Relaxed crystal structures

Bi2ZnS4 (Fd-3m), relaxed in r2SCAN:
{"group": "Fd-3m", "origin": 2, "cell": {"a": 11.188}, "sites": [["Zn", "8a", 0.125, 0.125, 0.125], ["Bi", "16d", 0.5, 0.5, 0.5], ["S", "32e", 0.248, 0.248, 0.248]]}

LiTlHgZnS4 (I-4), relaxed in r2SCAN:
{"group": "I-4", "cell": {"a": 5.77, "c": 11.116}, "sites": [["Zn", "2a", 0, 0, 0], ["Li", "2b", 0, 0, 0.5], ["Hg", "2c", 0, 0.5, 0.25], ["Tl", "2d", 0, 0.5, 0.75], ["S", "8g", 0.2439, 0.2419, 0.1118]]}

Hg2CdZnSeS3 (Cm), relaxed in r2SCAN:
{"group": "Cm", "cell": {"a": 8.293, "b": 8.251, "c": 7.123, "beta": 125.22}, "sites": [["Zn", "2a", 0.9874, 0, 0.9916], ["Cd", "2a", 0.5064, 0, 0.9952], ["Hg", "4b", 0.507, 0.2563, 0.5062], ["Se", "2a", 0.3513, 0, 0.232], ["S", "2a", 0.8815, 0, 0.2325], ["S", "4b", 0.884, 0.2352, 0.7656]]}

CdZnGaAsS2 (P3m1), relaxed in r2SCAN:
{"group": "P3m1", "cell": {"a": 3.982, "c": 9.859}, "sites": [["Ga", "1a", 0, 0, 0], ["As", "1b", "1/3", "2/3", 0.0788], ["Zn", "1b", "1/3", "2/3", 0.3263], ["S", "1c", "2/3", "1/3", 0.4034], ["Cd", "1c", "2/3", "1/3", 0.6574], ["S", "1a", 0, 0, 0.7613]]}

Hg3ZnS4 (Cmcm), relaxed in r2SCAN:
{"group": "Cmcm", "cell": {"a": 10.172, "b": 9.711, "c": 8.228}, "sites": [["Zn", "4c", 0, 0.1771, 0.25], ["Hg", "4c", 0, 0.8119, 0.25], ["Hg", "8e", 0.3146, 0, 0], ["S", "8g", 0.1743, 0.0161, 0.25], ["S", "8f", 0, 0.3125, 0.0173]]}

Hg5CdZn2S8 (P-42m), relaxed in r2SCAN:
{"group": "P-42m", "cell": {"a": 5.788, "c": 11.528}, "sites": [["Zn", "1a", 0, 0, 0], ["Zn", "1b", 0.5, 0.5, 0.5], ["Hg", "1c", 0, 0, 0.5], ["Cd", "1d", 0.5, 0.5, 0], ["Hg", "4m", 0, 0.5, 0.2494], ["S", "4n", 0.2348, 0.2348, 0.1162], ["S", "4n", 0.7331, 0.7331, 0.6176]]}

CaHg5Zn2S8 (P-42m), relaxed in r2SCAN:
{"group": "P-42m", "cell": {"a": 5.901, "c": 11.361}, "sites": [["Zn", "1a", 0, 0, 0], ["Zn", "1b", 0.5, 0.5, 0.5], ["Hg", "1c", 0, 0, 0.5], ["Ca", "1d", 0.5, 0.5, 0], ["Hg", "4m", 0, 0.5, 0.253], ["S", "4n", 0.2242, 0.2242, 0.123], ["S", "4n", 0.7327, 0.7327, 0.6157]]}

MgHg8Zn3S12 (Fmm2), relaxed in r2SCAN:
{"group": "Fmm2", "cell": {"a": 24.479, "b": 8.16, "c": 11.506}, "sites": [["Zn", "4a", 0, 0, 0], ["Zn", "8d", 0.3353, 0, 0.0007], ["Mg", "4a", 0, 0, 0.4999], ["Hg", "8d", 0.1675, 0, 0.0017], ["Hg", "16e", 0.0821, 0.2519, 0.2505], ["Hg", "8b", 0.25, 0.25, 0.2511], ["S", "8d", 0.0779, 0, 0.118], ["S", "8c", 0, 0.2409, 0.8888], ["S", "8d", 0.415, 0, 0.1144], ["S", "8d", 0.257, 0, 0.1176], ["S", "16e", 0.334, 0.2335, 0.8825]]}

Hg5Zn3S8 (I-4m2), relaxed in r2SCAN:
{"group": "I-4m2", "cell": {"a": 8.057, "c": 11.537}, "sites": [["Hg", "2a", 0, 0, 0], ["Zn", "2b", 0, 0, 0.5], ["Zn", "4f", 0, 0.5, 0.0003], ["Hg", "8h", 0.247, 0.747, 0.25], ["S", "8i", 0.2655, 0, 0.1176], ["S", "8i", 0.2505, 0, 0.6099]]}
